Relaxed structures: Pd2Sb

The cell and atoms relaxed within their starting symmetry. The learned potential PET-MAD chose the sites of any additives.

The crystal (Pd2Sb), relaxed in r2SCAN:
{"group": "Cmc2_1", "cell": {"a": 3.454, "b": 17.556, "c": 6.961}, "sites": [["Pd", "4a", 0, 0.0383, 0.504], ["Pd", "4a", 0, 0.1753, 0.1064], ["Pd", "4a", 0, 0.3298, 0.9528], ["Pd", "4a", 0, 0.4135, 0.3266], ["Sb", "4a", 0, 0.2049, 0.7268], ["Sb", "4a", 0, 0.4426, 0.6978]]}
